Relaxed surfaces of Hf2AlGe3 (Amm2)

Miller indices refer to the conventional cell with roughly a = 3.8 Å, b = 3.8 Å, c = 14.9 Å. A slab's termination, or an adsorbate's site, needn't be the most stable one. Unless it was free, the lattice is the bulk crystal's, which may come from another functional.

A (113) slab (4 Al, 12 Ge and 8 Hf atoms), relaxed in r2SCAN with the first 12 atoms held:
24
Lattice="5.3472 0 0 1.3026 8.4194 0 0 0 22.3222" pbc="T T F"
Hf 4.045 4.603 9.869
Ge 2.696 7.375 9.851
Ge 2.719 2.029 9.995
Al 5.393 2.016 9.988
Ge 1.371 5.067 10.121
Hf 5.37 7.857 10.111
Hf 1.394 3.33 12.22
Ge 5.393 6.102 12.202
Al 2.742 0.742 12.339
Ge 5.416 0.756 12.346
Ge 4.067 3.794 12.471
Hf 2.719 6.583 12.462
Ge 4.055 0.323 7.331
Ge 5.564 3.345 7.535
Al 2.854 3.17 7.633
Ge 3.994 6.53 7.563
Hf 1.286 5.97 7.679
Hf 1.372 0.668 7.864
Hf 4.023 2.092 14.513
Hf 5.407 5.134 14.609
Ge 4.258 7.798 14.735
Al 1.556 8.046 14.71
Ge 2.698 4.695 14.818
Ge 1.333 2.478 15.033

A (113) slab (4 Al, 12 Ge and 8 Hf atoms), relaxed in r2SCAN with the first 12 atoms held:
24
Lattice="5.3472 0 0 1.3026 8.4194 0 0 0 22.3222" pbc="T T F"
Ge 4.055 0.323 6.081
Ge 5.564 3.345 6.285
Ge 3.994 6.53 6.313
Al 2.854 3.17 6.383
Hf 1.286 5.97 6.429
Hf 1.372 0.668 6.614
Hf 4.045 4.603 8.619
Ge 2.696 7.375 8.601
Ge 2.719 2.029 8.745
Al 5.393 2.016 8.738
Ge 1.371 5.067 8.871
Hf 5.37 7.857 8.861
Hf 1.472 3.339 11.022
Ge 5.417 6.202 10.958
Ge 0.123 0.786 11.139
Al 2.801 0.704 11.173
Ge 4.104 3.822 11.189
Hf 2.75 6.54 11.235
Hf 4.067 2.124 13.268
Hf 5.45 5.15 13.339
Al 1.581 8.033 13.483
Ge 2.741 4.711 13.572
Ge 4.281 7.803 13.553
Ge 1.381 2.5 13.82

A (113) slab with F added as an adsorbate (8 Al, 1 F, 24 Ge and 16 Hf atoms), relaxed in r2SCAN with the first 24 atoms held:
49
Lattice="-4.0446 8.4194 0 -10.6944 0 0 0 0 22.3222" pbc="T T F"
Ge -9.362 2.478 6.039
Ge -4.015 2.478 6.039
Ge -7.996 4.695 6.254
Ge -2.649 4.695 6.254
Ge -11.784 7.798 6.337
Ge -6.437 7.798 6.337
Al -14.486 8.046 6.362
Al -9.139 8.046 6.362
Hf -10.635 5.134 6.463
Hf -5.288 5.134 6.463
Hf -6.671 2.092 6.56
Hf -1.324 2.092 6.56
Ge -11.974 3.794 8.601
Ge -6.627 3.794 8.601
Hf -13.322 6.583 8.61
Hf -7.975 6.583 8.61
Al -7.952 0.742 8.734
Al -2.605 0.742 8.734
Ge -10.626 0.756 8.726
Ge -5.279 0.756 8.726
Hf -9.301 3.33 8.852
Hf -3.953 3.33 8.852
Ge -10.649 6.102 8.871
Ge -5.302 6.102 8.871
Ge -9.373 4.973 10.976
Ge -4.031 5.032 11.005
Hf -10.728 7.836 10.997
Hf -5.37 7.86 11.004
Ge -8.036 2.001 11.084
Al -5.374 2.028 11.119
Ge -2.681 2.022 11.072
Al -10.717 2.078 11.185
Ge -13.383 7.345 11.176
Ge -8.029 7.346 11.16
Hf -12.052 4.631 11.258
Hf -6.679 4.62 11.3
Hf -9.362 0.635 13.192
Hf -4.006 0.64 13.191
Al -2.477 3.076 13.448
Ge -5.19 3.243 13.446
Hf -9.425 5.971 13.395
Ge -12.045 6.575 13.445
Ge -6.722 6.59 13.442
Al -7.911 3.124 13.456
Ge -10.521 3.365 13.608
Ge -1.32 0.4 13.746
Hf -4.06 5.898 13.689
Ge -6.665 0.355 13.756
F -3.91 5.686 15.57

A (113) slab with F added as an adsorbate (8 Al, 1 F, 24 Ge and 16 Hf atoms), relaxed in r2SCAN with the first 24 atoms held:
49
Lattice="-4.0446 8.4194 0 -10.6944 0 0 0 0 22.3222" pbc="T T F"
Ge -9.362 2.478 6.039
Ge -4.015 2.478 6.039
Ge -7.996 4.695 6.254
Ge -2.649 4.695 6.254
Ge -11.784 7.798 6.337
Ge -6.437 7.798 6.337
Al -14.486 8.046 6.362
Al -9.139 8.046 6.362
Hf -10.635 5.134 6.463
Hf -5.288 5.134 6.463
Hf -6.671 2.092 6.56
Hf -1.324 2.092 6.56
Ge -11.974 3.794 8.601
Ge -6.627 3.794 8.601
Hf -13.322 6.583 8.61
Hf -7.975 6.583 8.61
Al -7.952 0.742 8.734
Al -2.605 0.742 8.734
Ge -10.626 0.756 8.726
Ge -5.279 0.756 8.726
Hf -9.301 3.33 8.852
Hf -3.953 3.33 8.852
Ge -10.649 6.102 8.871
Ge -5.302 6.102 8.871
Ge -9.369 4.978 10.97
Ge -4.021 4.983 11.016
Hf -10.72 7.839 10.985
Hf -5.367 7.844 11.022
Ge -8.039 2.001 11.078
Al -5.365 2.022 11.103
Ge -2.665 2.03 11.108
Al -10.712 2.071 11.177
Ge -13.373 7.333 11.162
Ge -8.023 7.353 11.172
Hf -12.039 4.625 11.25
Hf -6.696 4.62 11.266
Hf -9.355 0.623 13.184
Hf -3.968 0.674 13.2
Al -7.963 3.171 13.427
Ge -5.276 3.247 13.383
Hf -9.403 5.982 13.38
Ge -12.005 6.617 13.423
Hf -4.004 5.877 13.519
Ge -6.686 6.552 13.508
Ge -10.552 3.353 13.579
Ge -6.641 0.413 13.745
Al -2.486 3.191 13.664
Ge -1.29 0.309 13.8
F -2.989 4.531 14.861
